Relaxed structures: K0.5Na0.5TaO3/KTaO3 on LaScO3(001)

Each layer is strained to the substrate's lattice, and an alloy is one ordered cell. In a superlattice, the layers' middles were held while the interfaces relaxed.

A superlattice of the two layers (K18Na6O72Ta24), relaxed in r2SCAN:
120
Lattice="5.733 0 0 0 5.733 0 0 0 47.4567" pbc="T T T"
Ta 0.003 0 0.001
O 1.429 1.439 0.011
O 4.307 1.439 0.011
Ta 2.869 2.866 0.001
O 1.429 4.294 0.011
O 4.307 4.294 0.011
O 0 0 1.97
K 2.867 0 1.97
Na 0.003 2.867 1.989
O 2.867 2.866 1.97
Ta 0 0 3.939
O 1.42 1.446 3.939
O 4.312 1.446 3.939
Ta 2.866 2.866 3.939
O 1.42 4.287 3.939
O 4.312 4.287 3.939
O -0.001 0 5.908
K 2.866 0 5.908
Na 0 2.866 5.91
O 2.867 2.867 5.908
Ta 0 0 7.878
O 1.421 1.445 7.877
O 4.312 1.446 7.878
Ta 2.866 2.866 7.878
O 1.421 4.287 7.877
O 4.312 4.288 7.878
O 0 0 9.847
K 2.867 0 9.847
Na 0 2.867 9.847
O 2.866 2.866 9.847
Ta 0 0 11.816
O 1.421 1.445 11.817
O 4.312 1.446 11.816
Ta 2.866 2.866 11.816
O 1.421 4.287 11.817
O 4.312 4.288 11.816
O 0 0 13.786
K 2.866 0 13.786
Na 0 2.866 13.786
O 2.867 2.867 13.786
Ta 0.002 0 15.757
O 1.423 1.445 15.757
O 4.314 1.445 15.757
Ta 2.868 2.866 15.757
O 1.423 4.288 15.757
O 4.313 4.288 15.757
O 0.004 0 17.728
K 2.87 0 17.728
Na 0.005 2.867 17.726
O 2.87 2.866 17.728
Ta 0.005 0 19.7
O 1.426 1.446 19.699
O 4.318 1.446 19.698
Ta 2.872 2.866 19.699
O 1.426 4.287 19.699
O 4.318 4.287 19.698
Na 0.007 2.866 21.644
O 0.006 0 21.669
K 2.873 0 21.671
O 2.872 2.867 21.669
Ta 0.006 0 23.64
O 1.433 1.439 23.63
O 4.311 1.439 23.63
Ta 2.872 2.866 23.64
O 1.433 4.294 23.63
O 4.311 4.294 23.63
O 0.005 0 25.626
K 2.871 0 25.625
K 0.005 2.866 25.62
O 2.871 2.866 25.626
Ta 0.003 0 27.612
O 1.436 1.433 27.612
O 4.303 1.433 27.612
Ta 2.87 2.866 27.612
O 1.436 4.3 27.612
O 4.303 4.3 27.612
O 0.001 0 29.598
K 2.868 0 29.598
K 0.001 2.867 29.597
O 2.868 2.867 29.598
Ta 0 0 31.584
O 1.433 1.433 31.584
O 4.3 1.433 31.584
Ta 2.866 2.866 31.584
O 1.433 4.3 31.584
O 4.3 4.3 31.584
O 0 0 33.568
K 2.867 0 33.568
K 0 2.866 33.568
O 2.866 2.866 33.568
Ta 0 0 35.552
O 1.433 1.433 35.552
O 4.3 1.433 35.552
Ta 2.866 2.866 35.552
O 1.433 4.3 35.552
O 4.3 4.3 35.552
O 0 0 37.536
K 2.866 0 37.536
K 0 2.867 37.536
O 2.867 2.867 37.536
Ta 0 0 39.521
O 1.434 1.433 39.52
O 4.3 1.433 39.521
Ta 2.867 2.866 39.521
O 1.434 4.3 39.52
O 4.3 4.3 39.521
O 0.001 0 41.504
K 2.867 0 41.504
K 0.001 2.866 41.505
O 2.867 2.866 41.504
Ta 0.001 0 43.489
O 1.435 1.433 43.489
O 4.301 1.433 43.489
Ta 2.868 2.866 43.489
O 1.435 4.3 43.489
O 4.301 4.3 43.489
O 0.001 0 45.473
K 2.868 0 45.474
K 0.002 2.867 45.479
O 2.868 2.867 45.473
